Relaxed structures from a DFT study of these cases:
- an O vacancy with added S near the interface of amorphous Al2O3 on amorphous InGa3Zn2O8
- an O vacancy near the interface of amorphous Al2O3 on amorphous InGa3Zn2O8

They can include metastable forms and reference structures, such as a clean host or a free molecule. Learned potentials proposed many of the starting structures, and made any amorphous part.

A periodic cell (Al52Ga30In10O157SZn20, charge +2), relaxed in r2SCAN:
270
Lattice="11 0 0 0 11 0 0 0 25.3497" pbc="T T T"
Ga 8.308 3.87 0.232
O 7.891 9.379 0.203
O 0.3 9.895 0.295
In 2.518 3.87 0.408
O 5.514 7.115 0.425
Zn 7.603 0.339 0.682
Zn 3.64 0.636 0.705
Ga 5.539 5.222 0.918
Ga 9.602 9.081 0.924
Ga 3.427 7.29 1.014
O 8.906 5.455 1.062
O 5.894 3.236 1.181
O 3.679 5.419 1.172
In 10.964 6.173 1.244
O 1.522 7.707 1.21
O 3.038 2.273 1.646
O 8.984 2.807 1.614
Zn 10.921 2.85 1.71
O 3.306 10.058 1.725
O 0.394 0.979 1.799
Zn 1.454 9.674 1.92
O 6.28 0.355 2.127
O 9.005 10.558 2.1
O 0.752 4.462 2.3
O 9.843 7.765 2.31
Ga 6.048 2.092 2.584
O 6.019 5.54 2.741
Zn 8.255 6.352 2.701
O 3.974 7.774 2.761
O 7.224 7.994 2.917
Ga 10.289 0.356 3.171
Zn 8.693 3.609 3.298
Ga 2.824 1.982 3.422
Ga 5.642 7.285 3.4
Ga 3.874 9.832 3.443
In 7.296 9.995 3.385
O 0.367 9.797 3.6
O 4.647 2.539 3.8
Zn 4.771 4.575 3.833
O 0.953 6.722 3.854
Ga 10.687 8.038 3.939
O 7.253 2.408 3.959
Ga 1.26 4.816 4.029
O 2.884 0.318 4.118
O 9.957 1.843 4.277
O 8.703 5.218 4.26
Zn 2.797 7.123 4.305
O 5.462 9.694 4.347
O 1.736 2.935 4.505
O 3.104 5.203 4.604
O 8.654 10.638 4.868
O 3.018 8.882 5.024
Zn 1.635 10.277 5.1
Ga 8.281 1.466 5.244
O 5.253 7.168 5.209
Ga 5.51 2.422 5.487
O 5.9 4.244 5.562
O 9.95 7.91 5.589
Zn 10.665 2.909 5.788
O 0.478 4.685 5.752
Ga 4.712 8.831 5.967
O 6.626 1.1 6.11
In 7.808 4.956 6.159
In 2.418 3.826 6.43
Zn 4.801 5.771 6.415
O 8.713 2.841 6.536
O 4.034 2.41 6.623
Zn 10.697 6.271 6.563
In 9.023 9.456 6.595
O 0.519 10.23 6.624
O 4.584 10.431 6.98
O 6.995 9.038 7.109
O 0.918 2.429 7.303
O 1.23 7.055 7.444
Ga 6.385 10.772 7.44
O 9.145 5.697 7.498
Zn 1.48 0.565 7.607
O 3.524 5.069 7.653
O 6.328 5.868 7.685
O 4.21 8.004 7.729
Ga 0.79 8.747 7.76
O 8.598 0.152 7.928
Ga 4.407 1.863 8.315
In 7.979 2.197 8.524
Zn 2.844 6.687 8.536
O 10.022 8.909 8.499
Ga 3.841 9.751 8.606
O 6.077 1.169 8.712
In 6.152 7.759 8.717
O 3.072 0.723 8.772
O 2.025 9.425 8.896
Ga 0.289 2.617 9.046
Ga 5.547 4.773 9.04
Zn 8.856 5.04 9.271
O 0.186 0.731 9.38
O 7.186 3.968 9.403
O 4.476 3.261 9.54
Ga 9.545 10.746 9.549
O 9.641 3.117 9.586
O 5.481 9.665 9.552
O 1.507 3.796 9.755
O 4.857 6.273 9.89
Ga 9.517 7.849 9.976
O 7.72 7.473 10.105
Zn 1.835 0.065 10.249
O 10.174 6.185 10.238
O 8.206 0.847 10.432
O 2.228 6.811 10.527
Zn 6.238 0.184 10.564
Ga 3.042 3.215 10.657
O 9.765 9.432 10.967
In 0.82 5.28 11.097
O 2.936 9.878 11.242
O 2.502 1.653 11.439
Ga 4.108 6.135 11.577
In 9.182 2.244 11.685
Ga 2.242 8.296 11.655
O 3.166 4.537 11.936
Zn 7.348 6.855 11.859
O 5.359 0.716 12.184
O 10.662 0.701 12.197
O 10.967 3.301 12.22
O 5.756 5.899 12.39
S 8.408 4.633 12.476
Zn 3.621 0.085 12.566
Ga 10.519 9.91 12.607
Ga 1.16 1.628 12.742
O 3.54 7.511 12.732
O 0.727 8.463 12.807
O 0.773 5.664 13.137
O 8.07 1.725 13.463
O 5.452 3.265 13.485
Al 6.336 4.746 13.539
O 8.027 7.575 13.515
O 1.931 0.097 13.606
Ga 6.189 1.449 13.668
Zn 3.567 3.692 13.703
Al 0.216 4.107 13.836
O 9.379 4.86 13.845
O 1.671 2.903 13.968
Al 0.68 7.148 14.053
O 9.694 10.221 14.242
Ga 6.984 8.827 14.37
O 6.53 10.575 14.446
Al 3.72 7.561 14.499
Ga 9.167 1.005 14.755
O 4.1 5.768 14.926
Al 8.693 6.336 14.892
O 6.976 5.507 14.994
O 10.216 7.407 14.969
O 5.54 7.816 15.021
O 2.035 6.971 15.121
O 3.362 9.295 15.063
O 10.406 2.351 15.324
Al 2.021 10.5 15.271
O 5.508 1.641 15.489
Al 9.928 9.057 15.603
O 3.189 3.583 15.73
O 0.688 4.429 15.659
Al 1.564 2.674 15.832
Al 2.498 5.348 15.816
Al 5.474 6.189 16.036
O 8.195 8.654 15.962
O 2.171 1.039 16.13
O 0.566 9.691 16.065
Al 6.416 0.278 16.2
O 8.238 0.481 16.246
Al 4.718 2.959 16.449
Al 9.83 3.759 16.41
O 9.039 5.37 16.43
O 8.099 3.086 16.704
Al 4.114 9.171 16.689
O 5.599 4.445 16.832
O 5.742 9.775 16.876
Al 7.38 4.712 17.042
O 4.195 7.464 17.121
Al 6.905 8.457 17.128
O 6.781 6.667 17.262
O 2.881 10.101 17.488
Al 8.147 1.595 17.645
O 2.626 5.396 17.588
O 4.146 2.073 17.845
O 1.426 2.756 17.757
Al 1.093 9.58 17.835
Al 2.715 0.92 17.96
O 6.523 1.036 17.983
O 10.094 3.437 18.181
Al 2.99 6.986 18.306
O 1.496 7.9 18.253
O 10.362 9.131 18.424
Al 1.461 4.423 18.488
O 1.009 0.292 18.57
O 9.46 0.94 18.633
Al 10.992 1.921 18.649
O 0.21 5.626 18.636
O 7.227 8.595 18.801
O 7.658 4.827 18.898
Al 7.423 6.773 19.027
Al 10.862 7.397 19.038
Al 9.553 4.992 19.085
Al 5.2 1.515 19.211
O 9.158 6.788 19.161
Al 9.552 10.327 19.468
O 3.464 0.706 19.71
O 4.797 9.146 19.759
O 3.568 6.744 19.939
Al 6.469 9.758 19.948
O 6.095 2.874 20.138
O 6.111 6.402 20.149
O 2.064 4.25 20.174
O 0.618 1.95 20.3
O 8.126 10.28 20.429
Al 1.125 0.172 20.483
O 5.926 0.438 20.499
Al 6.241 4.638 20.496
O 2.045 9.62 20.51
Al 3.737 10.188 20.741
O 9.926 4.625 20.766
O 0.296 7.371 20.766
Al 5.036 7.665 20.91
O 10.556 10.441 20.877
Al 3.08 5.47 21.003
Al 1.467 3.014 21.334
O 4.518 4.536 21.427
Al 6.743 1.746 21.46
O 6.472 8.761 21.531
Al 1.775 8.123 21.596
Al 0.186 5.755 21.668
O 8.389 2.356 21.933
O 3.631 8.431 21.935
O 7.294 4.863 21.996
O 1.953 6.261 22.086
Al 7.856 9.68 22.066
Al 8.938 4.172 22.168
O 1.22 0.397 22.276
O 2.839 2.421 22.29
O 0.61 3.999 22.467
O 4.079 10.944 22.457
Al 4.293 3.315 22.663
Al 10.797 10.235 22.652
O 5.76 2.371 22.835
O 5.185 6.68 22.832
O 9.296 9.06 22.822
O 7.249 0.174 22.909
O 9.874 5.942 22.876
Al 2.663 0.804 23.08
O 0.938 8.847 23.082
Al 6.629 5.835 23.332
Al 8.674 1.564 23.515
Al 4.284 8.031 23.518
Al 5.518 10.895 23.525
Al 9.358 7.441 23.587
O 10.109 0.549 23.904
O 9.344 3.581 23.928
O 7.643 7.155 23.971
Al 0.098 3.959 24.114
O 5.504 9.215 24.123
O 4.161 3.533 24.407
O 2.2 0.531 24.722
O 6.651 4.63 24.711
O 2.97 7.976 24.655
Al 5.789 2.62 24.758
Al 1.146 8.38 24.814
O 5.179 0.908 24.919
O 7.597 1.971 24.887
O 0.97 5.176 25.011
O 10.366 7.686 25.018
Al 6.674 8.229 25.041
O 0.625 2.602 25.121
Al 0.504 0.753 25.275

A periodic cell (Al52Ga30In10O157SZn20, charge +3, net moment 1 μB), relaxed in r2SCAN:
270
Lattice="11 0 0 0 11 0 0 0 25.3497" pbc="T T T"
O 7.873 9.367 0.207
Ga 8.307 3.881 0.305
O 0.278 9.902 0.321
In 2.494 3.883 0.5
O 5.542 7.157 0.627
Zn 7.59 0.314 0.692
Zn 3.607 0.617 0.727
Ga 5.516 5.212 0.974
Ga 3.432 7.327 1.047
Ga 9.584 9.077 0.95
O 8.97 5.443 1.099
O 5.837 3.181 1.207
O 3.666 5.447 1.198
O 1.516 7.726 1.228
In 10.999 6.182 1.264
O 8.969 2.777 1.625
O 3.005 2.238 1.671
O 3.305 10.005 1.709
O 0.368 0.965 1.832
Zn 10.908 2.833 1.755
Zn 1.441 9.7 1.951
O 6.263 0.317 2.133
O 8.986 10.547 2.109
O 0.815 4.431 2.275
O 9.849 7.76 2.32
Ga 6.026 2.05 2.606
Zn 8.284 6.343 2.733
O 6.029 5.495 2.785
O 3.961 7.764 2.816
O 7.252 7.965 3.009
Ga 10.255 0.331 3.212
Zn 8.688 3.572 3.331
Ga 5.647 7.253 3.411
Ga 3.869 9.781 3.439
In 7.288 9.979 3.412
Ga 2.821 1.954 3.452
O 0.358 9.787 3.619
O 4.638 2.51 3.829
O 0.956 6.691 3.826
Zn 4.781 4.545 3.881
Ga 10.701 8.019 3.949
O 7.244 2.379 3.966
Ga 1.269 4.789 4.03
O 2.876 0.273 4.096
O 9.948 1.866 4.273
O 8.732 5.192 4.269
Zn 2.795 7.092 4.351
O 5.452 9.678 4.358
O 1.721 2.906 4.522
O 3.1 5.17 4.612
O 8.702 10.644 4.847
O 3.003 8.855 5.06
Zn 1.637 10.262 5.111
O 5.246 7.14 5.229
Ga 8.287 1.461 5.259
Ga 5.525 2.394 5.502
O 5.924 4.217 5.588
O 9.999 7.909 5.613
Zn 10.684 2.896 5.795
O 0.486 4.68 5.753
Ga 4.709 8.815 5.969
O 6.641 1.061 6.103
In 7.835 4.946 6.166
In 2.426 3.824 6.438
O 8.719 2.841 6.544
Zn 4.831 5.741 6.452
O 4.043 2.402 6.628
Zn 10.729 6.264 6.584
In 9.068 9.473 6.593
O 0.53 10.245 6.638
O 4.603 10.421 6.977
O 7.048 9.037 7.099
O 0.942 2.413 7.303
O 9.169 5.695 7.506
O 1.248 7.051 7.489
Ga 6.401 10.753 7.456
Zn 1.541 0.561 7.609
O 3.511 5.074 7.653
O 6.369 5.833 7.709
O 4.25 8 7.747
Ga 0.82 8.752 7.758
O 8.65 0.166 7.922
Ga 4.45 1.885 8.319
In 8.022 2.205 8.531
Zn 2.89 6.696 8.542
O 10.058 8.929 8.51
Ga 3.883 9.752 8.61
O 6.123 1.192 8.698
In 6.205 7.755 8.688
O 3.124 0.74 8.784
O 2.062 9.452 8.873
Ga 0.342 2.613 9.05
Ga 5.643 4.783 9.117
Zn 8.928 5.038 9.279
O 0.236 0.736 9.423
O 4.54 3.282 9.545
O 7.262 3.973 9.503
O 5.56 9.688 9.502
Ga 9.596 10.745 9.534
O 9.693 3.114 9.573
O 1.56 3.814 9.73
O 4.908 6.293 9.903
Ga 9.563 7.86 9.975
O 7.767 7.483 10.083
Zn 1.893 0.051 10.238
O 10.244 6.207 10.225
O 8.254 0.843 10.428
Zn 6.304 0.184 10.536
Ga 3.089 3.237 10.635
O 2.329 6.854 10.585
O 9.806 9.44 10.973
In 0.898 5.317 11.061
O 3.034 9.876 11.209
O 2.557 1.671 11.421
Ga 4.125 6.181 11.59
In 9.223 2.244 11.666
Ga 2.325 8.334 11.734
Zn 7.349 6.877 11.816
O 3.198 4.557 11.924
O 5.425 0.714 12.148
O 0.025 3.316 12.163
O 10.66 0.72 12.266
S 8.496 4.636 12.375
O 5.788 5.894 12.365
Zn 3.679 0.12 12.521
Ga 10.53 9.913 12.613
Ga 1.194 1.639 12.693
O 3.614 7.545 12.826
O 0.783 8.505 12.839
O 0.83 5.706 13.113
O 5.487 3.241 13.433
Al 6.432 4.678 13.4
O 1.977 0.099 13.54
O 8.123 1.758 13.485
O 8.081 7.566 13.461
Ga 6.25 1.429 13.63
Zn 3.602 3.675 13.653
Al 0.271 4.146 13.756
O 9.435 4.85 13.775
O 1.685 2.913 13.928
Al 0.715 7.173 14.057
O 9.662 10.191 14.237
Ga 7.082 8.827 14.333
O 6.564 10.549 14.411
Al 3.755 7.59 14.623
Ga 9.217 0.991 14.758
Al 8.738 6.314 14.825
O 7.048 5.462 14.852
O 4.132 5.79 14.952
O 10.237 7.41 14.958
O 2.049 6.968 15.147
O 3.379 9.329 15.114
O 5.681 7.809 15.163
Al 2.021 10.511 15.199
O 5.546 1.612 15.429
O 10.481 2.276 15.408
O 0.677 4.412 15.618
Al 9.902 9.046 15.615
O 3.202 3.582 15.678
Al 1.548 2.644 15.767
Al 2.522 5.328 15.785
Al 5.623 6.033 15.88
O 8.173 8.62 15.967
O 0.558 9.719 16.022
O 2.193 1.034 16.06
Al 6.425 0.25 16.159
O 8.242 0.466 16.236
Al 4.742 2.923 16.354
Al 9.93 3.784 16.38
O 9.078 5.369 16.373
O 5.711 4.342 16.713
O 8.263 3.086 16.787
Al 4.044 9.275 16.787
O 5.689 9.827 16.88
Al 6.709 8.341 16.959
Al 7.464 4.676 17.066
O 4.083 7.565 17.11
O 6.771 6.541 17.215
O 2.462 5.392 17.547
Al 8.139 1.569 17.622
O 2.821 10.199 17.56
O 1.497 2.677 17.733
O 4.172 2.085 17.766
Al 1.05 9.666 17.785
Al 2.657 1.046 17.922
O 6.524 1.066 17.984
O 10.376 3.63 18.18
Al 2.851 7 18.195
O 1.406 7.993 18.265
Al 1.274 4.397 18.444
O 10.277 9.206 18.36
O 0.937 0.308 18.591
Al 0.013 1.939 18.644
O 9.446 1.049 18.661
O 7.036 8.509 18.673
O 7.751 4.843 18.859
O 0.22 5.776 18.859
Al 7.354 6.742 18.994
Al 10.781 7.521 19.006
Al 9.545 5.079 19.134
Al 5.193 1.615 19.159
O 9.103 6.878 19.246
Al 9.523 10.407 19.445
O 3.343 0.923 19.694
O 4.674 9.233 19.657
O 3.508 6.734 19.791
Al 6.403 9.745 19.8
O 1.999 4.202 20.107
O 6.02 6.342 20.125
O 6.049 2.884 20.198
O 0.55 1.967 20.319
O 8.042 10.276 20.324
O 5.738 0.407 20.44
Al 1.102 0.202 20.501
Al 4.904 7.726 20.65
O 2.15 9.734 20.616
Al 3.83 10.476 20.634
Al 6.068 4.631 20.66
O 9.839 4.604 20.8
Al 2.985 5.472 20.84
O 0.225 7.525 20.82
O 10.54 10.392 20.855
Al 1.456 3.007 21.333
O 6.386 8.694 21.376
Al 6.64 1.658 21.549
O 4.371 4.574 21.451
Al 0.052 5.698 21.684
Al 1.84 8.277 21.658
O 1.765 6.339 21.829
O 3.661 8.147 21.938
O 8.314 2.316 21.966
Al 7.737 9.644 21.978
O 7.214 4.856 22.061
Al 8.822 4.111 22.161
O 1.123 0.463 22.296
O 2.803 2.426 22.33
O 0.627 4.048 22.463
O 4 10.902 22.451
Al 10.724 10.267 22.665
O 7.031 0.119 22.761
Al 4.214 3.377 22.751
O 9.206 9.077 22.77
O 5.696 2.447 22.863
O 9.805 5.98 22.882
Al 2.599 0.797 23.095
O 0.918 8.903 23.101
O 5.08 6.371 23.295
Al 6.649 5.776 23.481
Al 4.281 7.863 23.547
Al 5.42 10.787 23.543
Al 8.753 1.701 23.59
Al 9.312 7.481 23.61
O 10.066 0.546 23.931
O 9.341 3.551 23.909
O 7.623 7.15 24.023
Al 0.108 3.95 24.123
O 5.477 9.108 24.091
O 4.12 3.51 24.493
O 2.167 0.509 24.736
O 2.939 7.972 24.656
Al 5.745 2.561 24.793
O 6.715 4.598 24.837
Al 1.133 8.412 24.846
O 5.133 0.847 24.905
O 7.565 1.921 24.883
O 0.97 5.181 24.999
O 10.356 7.71 25.011
O 0.586 2.591 25.134
Al 6.644 8.208 25.098
Al 0.484 0.747 25.318

A periodic cell (Al52Ga30In10O157SZn20, charge +1, net moment 1 μB), relaxed in r2SCAN:
270
Lattice="11 0 0 0 11 0 0 0 25.3497" pbc="T T T"
Ga 8.299 3.878 0.235
O 7.896 9.386 0.181
O 0.299 9.896 0.283
In 2.507 3.872 0.423
O 5.502 7.115 0.395
Zn 7.624 0.351 0.686
Zn 3.639 0.63 0.711
Ga 5.53 5.226 0.915
Ga 9.601 9.081 0.918
O 8.908 5.463 1.044
Ga 3.419 7.297 1.013
O 5.895 3.239 1.173
O 3.672 5.427 1.159
In 10.967 6.173 1.247
O 1.517 7.711 1.2
O 3.039 2.266 1.642
O 8.984 2.809 1.6
Zn 10.918 2.835 1.724
O 3.308 10.037 1.707
O 0.389 0.966 1.801
Zn 1.449 9.684 1.92
O 6.282 0.357 2.113
O 9.009 10.561 2.082
O 0.774 4.449 2.275
O 9.84 7.768 2.299
Ga 6.048 2.094 2.581
O 6.016 5.546 2.73
Zn 8.249 6.351 2.693
O 3.972 7.765 2.759
O 7.213 8 2.868
Ga 10.279 0.344 3.19
Zn 8.713 3.595 3.306
Ga 2.831 1.977 3.423
Ga 5.646 7.291 3.406
Ga 3.873 9.812 3.433
In 7.3 9.996 3.377
O 0.371 9.79 3.598
O 4.649 2.537 3.795
Zn 4.781 4.579 3.845
O 0.953 6.714 3.815
O 7.259 2.412 3.943
Ga 10.687 8.03 3.932
Ga 1.263 4.806 4.014
O 2.887 0.303 4.097
O 8.703 5.222 4.242
O 9.953 1.867 4.256
Zn 2.791 7.116 4.313
O 5.468 9.663 4.325
O 1.733 2.929 4.495
O 3.099 5.2 4.587
O 8.687 10.645 4.835
O 3.031 8.871 5.023
Zn 1.648 10.267 5.104
Ga 8.277 1.468 5.237
O 5.268 7.149 5.213
Ga 5.502 2.416 5.491
O 5.897 4.239 5.557
O 9.941 7.897 5.576
O 0.468 4.69 5.73
Zn 10.65 2.915 5.795
Ga 4.737 8.821 5.97
O 6.615 1.072 6.069
In 7.814 4.954 6.15
In 2.406 3.831 6.427
Zn 4.811 5.758 6.439
O 8.7 2.841 6.53
O 4.019 2.405 6.615
Zn 10.698 6.272 6.564
In 9.019 9.451 6.583
O 0.526 10.23 6.624
O 4.591 10.428 6.97
O 6.98 9.026 7.077
O 0.91 2.437 7.297
O 1.226 7.062 7.442
Ga 6.398 10.774 7.44
O 9.15 5.689 7.502
Zn 1.488 0.581 7.588
O 3.498 5.078 7.644
O 6.34 5.842 7.704
O 4.221 7.996 7.727
Ga 0.79 8.755 7.772
O 8.571 0.145 7.917
Ga 4.403 1.872 8.31
In 7.979 2.215 8.537
Zn 2.841 6.693 8.532
O 10.018 8.917 8.504
Ga 3.848 9.749 8.594
O 6.076 1.182 8.699
In 6.162 7.757 8.714
O 3.073 0.72 8.767
O 2.039 9.404 8.912
Ga 0.295 2.614 9.049
Ga 5.587 4.771 9.088
Zn 8.872 5.043 9.278
O 0.186 0.726 9.384
O 4.485 3.267 9.541
O 7.211 3.976 9.497
O 5.489 9.671 9.541
Ga 9.539 10.743 9.538
O 9.653 3.121 9.598
O 1.517 3.795 9.755
O 4.873 6.277 9.906
Ga 9.521 7.856 9.985
O 7.722 7.482 10.114
Zn 1.839 0.053 10.237
O 10.181 6.193 10.249
O 8.205 0.846 10.431
O 2.252 6.814 10.542
Zn 6.246 0.185 10.556
Ga 3.05 3.219 10.656
O 9.769 9.438 10.978
In 0.829 5.287 11.086
O 2.943 9.887 11.255
O 2.509 1.657 11.443
Ga 4.108 6.142 11.584
In 9.179 2.249 11.681
Ga 2.25 8.305 11.663
O 3.177 4.536 11.946
Zn 7.35 6.853 11.858
O 5.372 0.725 12.184
O 10.648 0.714 12.234
O 10.972 3.309 12.224
O 5.756 5.907 12.412
S 8.421 4.634 12.487
Zn 3.626 0.109 12.557
Ga 10.52 9.914 12.61
Ga 1.159 1.637 12.735
O 3.544 7.518 12.751
O 0.74 8.477 12.828
O 0.785 5.68 13.136
O 8.08 1.734 13.486
O 5.458 3.266 13.502
Al 6.348 4.743 13.541
O 8.031 7.561 13.528
O 1.936 0.109 13.609
Ga 6.2 1.451 13.669
Zn 3.569 3.684 13.702
Al 0.232 4.129 13.824
O 9.391 4.855 13.867
O 1.666 2.906 13.973
Al 0.687 7.157 14.061
O 9.691 10.21 14.252
Ga 6.993 8.822 14.37
O 6.53 10.567 14.449
Al 3.721 7.562 14.515
Ga 9.182 0.996 14.762
O 4.099 5.77 14.942
Al 8.7 6.332 14.901
O 6.982 5.494 15.007
O 10.223 7.404 14.983
O 5.551 7.814 15.045
O 2.035 6.969 15.137
O 3.359 9.294 15.083
Al 2.019 10.502 15.264
O 10.431 2.313 15.384
O 5.504 1.633 15.491
Al 9.928 9.053 15.612
O 3.18 3.578 15.734
O 0.677 4.427 15.66
Al 1.545 2.661 15.828
Al 2.498 5.342 15.821
Al 5.478 6.177 16.039
O 8.194 8.647 15.972
O 2.176 1.033 16.136
O 0.568 9.692 16.07
Al 6.415 0.273 16.198
O 8.235 0.474 16.249
Al 4.712 2.952 16.448
Al 9.84 3.758 16.411
O 9.043 5.37 16.446
O 8.108 3.085 16.704
Al 4.107 9.175 16.707
O 5.598 4.434 16.837
O 5.735 9.78 16.886
Al 7.381 4.707 17.039
O 4.194 7.469 17.136
Al 6.886 8.446 17.118
O 6.778 6.655 17.266
O 2.88 10.103 17.514
Al 8.145 1.592 17.64
O 2.621 5.393 17.594
O 4.144 2.071 17.85
O 1.428 2.752 17.761
Al 1.094 9.582 17.838
Al 2.709 0.925 17.965
O 6.522 1.042 17.983
O 10.103 3.445 18.186
Al 2.983 6.985 18.31
O 1.491 7.901 18.256
O 10.359 9.133 18.425
Al 1.45 4.421 18.488
O 1.001 0.294 18.572
O 9.457 0.946 18.634
Al 10.989 1.923 18.648
O 0.207 5.633 18.637
O 7.212 8.588 18.792
O 7.657 4.823 18.9
Al 7.417 6.77 19.025
Al 10.857 7.401 19.04
Al 9.55 4.997 19.081
Al 5.201 1.517 19.212
O 9.152 6.791 19.164
Al 9.552 10.333 19.467
O 3.451 0.712 19.72
O 4.788 9.142 19.761
O 3.559 6.745 19.944
Al 6.463 9.752 19.941
O 6.094 2.868 20.144
O 6.102 6.396 20.143
O 2.055 4.251 20.175
O 0.612 1.952 20.301
O 8.121 10.276 20.418
Al 1.126 0.175 20.483
O 5.918 0.431 20.492
Al 6.238 4.633 20.495
O 2.04 9.62 20.51
Al 3.733 10.19 20.742
O 9.925 4.63 20.761
O 0.292 7.373 20.768
Al 5.032 7.661 20.916
O 10.552 10.448 20.876
Al 3.074 5.469 21.004
Al 1.461 3.015 21.336
O 4.51 4.534 21.424
Al 6.742 1.73 21.47
O 6.473 8.755 21.523
Al 1.772 8.125 21.597
Al 0.181 5.756 21.668
O 8.387 2.362 21.926
O 3.626 8.434 21.938
O 7.29 4.868 21.992
O 1.947 6.26 22.087
Al 7.849 9.685 22.061
Al 8.935 4.181 22.162
O 1.219 0.4 22.275
O 2.834 2.424 22.291
O 0.602 3.999 22.466
O 4.074 10.947 22.454
Al 4.288 3.318 22.666
Al 10.792 10.241 22.652
O 5.755 2.378 22.832
O 5.181 6.684 22.813
O 9.291 9.065 22.815
O 7.229 0.182 22.883
O 9.86 5.942 22.869
Al 2.66 0.808 23.083
O 0.933 8.851 23.077
Al 6.623 5.84 23.33
Al 8.695 1.606 23.521
Al 4.285 8.03 23.521
Al 5.512 10.898 23.524
Al 9.352 7.445 23.584
O 10.107 0.557 23.899
O 9.342 3.57 23.919
O 7.637 7.161 23.963
Al 0.096 3.954 24.117
O 5.504 9.217 24.116
O 4.154 3.538 24.407
O 2.964 7.977 24.647
O 2.198 0.531 24.721
O 6.647 4.635 24.703
Al 5.782 2.621 24.757
Al 1.142 8.382 24.81
O 5.166 0.913 24.909
O 7.591 1.973 24.878
O 0.964 5.179 25.002
O 10.365 7.686 25.007
Al 6.674 8.235 25.041
O 0.62 2.598 25.12
Al 0.503 0.751 25.281
